Relaxed structures: Al0.25Ga0.75N/AlN on Al0.625Ga0.375N(0001)

Each layer is strained to the substrate's lattice, and an alloy is one quasirandom cell.

Bulk Al0.25Ga0.75N, strained in its (0001) plane (4 Al, 12 Ga and 16 N atoms), relaxed in r2SCAN+rVV10:
32
Lattice="6.264 0 0 -3.132 5.4248 0 0 0 10.3163" pbc="T T T"
N 3.129 3.618 0.635
N 1.531 0.923 0.667
N 4.733 0.921 0.658
N 0.002 3.577 0.662
Al -0.002 1.81 1.295
Ga 3.134 1.808 1.289
Ga -1.565 4.518 1.299
Ga 1.564 4.52 1.301
N -0.004 1.848 3.196
N 3.134 1.811 3.227
N 1.534 4.502 3.248
N -1.536 4.499 3.254
Ga 1.56 0.909 3.869
Ga 4.702 0.906 3.88
Al 0.002 3.611 3.864
Ga 3.128 3.617 3.894
N 1.6 0.926 5.815
N 4.666 0.886 5.836
N 0.036 3.634 5.757
N 3.099 3.596 5.847
Ga 0 1.815 6.439
Al 3.134 1.807 6.443
Ga -1.556 4.518 6.439
Al 1.56 4.519 6.429
N 3.132 1.804 8.334
N 1.56 4.521 8.322
N 0 1.81 8.377
N -1.561 4.521 8.383
Ga 1.568 0.908 9.03
Ga 4.696 0.899 9.019
Ga 0.007 3.617 9.03
Ga 3.124 3.615 9.006

A superlattice of the two layers (30 Al, 18 Ga and 48 N atoms), relaxed in r2SCAN:
96
Lattice="6.264 0 0 -3.132 5.4248 0 0 0 30.3014" pbc="T T T"
N -0.001 3.574 0.647
N 3.132 3.619 0.631
N 1.528 0.921 0.657
N 4.735 0.922 0.653
Al -0.001 1.81 1.289
Ga 3.133 1.807 1.28
Ga -1.563 4.517 1.294
Ga 1.563 4.519 1.29
N -0.003 1.848 3.198
N 3.134 1.81 3.226
N 1.533 4.502 3.247
N -1.535 4.5 3.256
Ga 1.56 0.909 3.86
Ga 4.702 0.906 3.869
Al 0.002 3.611 3.855
Ga 3.128 3.616 3.88
N 1.601 0.927 5.814
N 4.666 0.887 5.834
N 0.037 3.634 5.754
N 3.099 3.597 5.844
Ga 0.001 1.816 6.426
Al 3.136 1.808 6.43
Ga -1.556 4.518 6.423
Al 1.561 4.52 6.417
N 3.133 1.806 8.329
N 1.561 4.522 8.318
N 0.001 1.812 8.373
N -1.56 4.522 8.377
Ga 1.57 0.91 9.015
Ga 4.697 0.901 9.004
Ga 0.008 3.619 9.018
Ga 3.125 3.616 8.99
N 3.129 3.62 10.947
N 1.532 0.925 10.978
N 4.733 0.922 10.971
N 0.003 3.579 10.973
Al 0 1.812 11.594
Ga 3.133 1.809 11.592
Ga -1.563 4.52 11.599
Ga 1.563 4.522 11.607
N 3.132 1.81 13.541
N -0.001 1.851 13.5
N -1.532 4.502 13.561
N 1.532 4.503 13.565
Ga 1.557 0.909 14.174
Ga 4.706 0.91 14.177
Al -0.001 3.61 14.169
Ga 3.132 3.619 14.188
N 1.563 0.906 16.136
N 4.7 0.906 16.138
N -0.001 3.613 16.077
N 3.132 3.616 16.144
Al 0 1.815 16.699
Al 3.131 1.808 16.705
Al -1.56 4.518 16.693
Al 1.559 4.517 16.693
N 0 1.812 18.589
N 3.131 1.807 18.592
N -1.563 4.519 18.585
N 1.562 4.519 18.585
Al 1.565 0.903 19.169
Al 4.698 0.903 19.169
Al -0.001 3.617 19.175
Al 3.131 3.617 19.166
N 1.565 0.903 21.059
N 4.698 0.903 21.059
N 0 3.616 21.062
N 3.132 3.617 21.057
Al 0 1.807 21.642
Al 3.132 1.808 21.64
Al -1.567 4.52 21.642
Al 1.566 4.52 21.642
N 0 1.807 23.531
N 3.132 1.808 23.53
N -1.567 4.52 23.532
N 1.566 4.52 23.532
Al 1.566 0.903 24.113
Al 4.697 0.903 24.113
Al 0 3.616 24.112
Al 3.132 3.616 24.116
N 1.566 0.903 26.003
N 4.697 0.903 26.003
N 0 3.616 26.002
N 3.132 3.615 26.008
Al 0 1.807 26.583
Al 3.131 1.805 26.59
Al -1.565 4.521 26.587
Al 1.564 4.52 26.587
N 0 1.807 28.47
N 3.131 1.804 28.482
N -1.564 4.521 28.478
N 1.563 4.521 28.478
Al 1.561 0.904 29.063
Al 4.702 0.904 29.061
Al -0.001 3.612 29.058
Al 3.132 3.617 29.05

A superlattice of the two layers (31 Al, 17 Ga and 48 N atoms), relaxed in r2SCAN:
96
Lattice="6.264 0 0 -3.132 5.4248 0 0 0 30.3014" pbc="T T T"
N 3.133 1.809 0.625
N 1.532 4.5 0.645
N -0.004 1.845 0.655
N -1.535 4.498 0.655
Ga 1.567 0.904 1.286
Ga 4.694 0.9 1.294
Al 0.002 3.617 1.28
Ga 3.127 3.614 1.296
N 1.603 0.925 3.24
N 0.037 3.638 3.18
N 4.664 0.885 3.26
N 3.099 3.596 3.264
Ga 0.001 1.816 3.846
Al 1.562 4.519 3.844
Al 3.136 1.809 3.857
Ga -1.557 4.518 3.851
N 1.561 4.521 5.747
N 0.001 1.811 5.797
N 3.133 1.806 5.758
N -1.56 4.522 5.808
Ga 1.569 0.909 6.445
Ga 4.697 0.901 6.432
Ga 0.008 3.617 6.447
Ga 3.125 3.616 6.421
N 1.531 0.924 8.412
N 4.734 0.922 8.401
N 0.003 3.578 8.406
N 3.13 3.619 8.378
Al -0.001 1.811 9.031
Ga 3.135 1.809 9.025
Ga -1.564 4.519 9.034
Ga 1.565 4.522 9.036
N -0.003 1.849 10.942
N 3.135 1.811 10.973
N -1.535 4.501 11.001
N 1.534 4.504 10.995
Ga 1.56 0.91 11.607
Ga 4.703 0.907 11.618
Al 0.003 3.612 11.601
Ga 3.129 3.618 11.627
N 0.038 3.635 13.502
N 1.6 0.928 13.563
N 4.667 0.887 13.586
N 3.099 3.598 13.592
Ga 0.001 1.817 14.182
Al 3.135 1.81 14.181
Ga -1.556 4.518 14.175
Al 1.562 4.519 14.169
N 0.001 1.812 16.138
N 3.132 1.808 16.081
N -1.562 4.52 16.134
N 1.562 4.519 16.074
Al 1.573 0.907 16.69
Al 4.692 0.9 16.679
Al 0.006 3.621 16.696
Al 3.126 3.614 16.676
N 1.569 0.905 18.58
N 4.696 0.902 18.573
N 0.003 3.619 18.584
N 3.129 3.616 18.572
Al -0.001 1.807 19.158
Al 3.133 1.809 19.161
Al -1.567 4.521 19.158
Al 1.567 4.521 19.163
N -1.568 4.52 21.05
N -0.001 1.807 21.05
N 3.132 1.808 21.051
N 1.566 4.521 21.053
Al 1.565 0.904 21.632
Al 4.697 0.904 21.634
Al -0.001 3.616 21.632
Al 3.132 3.616 21.634
N 1.565 0.904 23.524
N 4.697 0.904 23.525
N -0.001 3.616 23.524
N 3.131 3.616 23.525
Al -0.001 1.808 24.107
Al 3.131 1.808 24.108
Al -1.567 4.52 24.106
Al 1.565 4.52 24.106
N -0.001 1.807 25.998
N 3.13 1.807 26.001
N -1.567 4.52 25.997
N 1.565 4.52 25.997
Al 1.563 0.902 26.583
Al 4.698 0.902 26.581
Al -0.001 3.615 26.579
Al 3.131 3.617 26.58
N 1.562 0.901 28.476
N 4.699 0.902 28.472
N -0.002 3.615 28.469
N 3.131 3.618 28.472
Al 3.132 1.808 29.044
Al -0.002 1.81 29.06
Al -1.566 4.517 29.06
Al 1.563 4.518 29.054
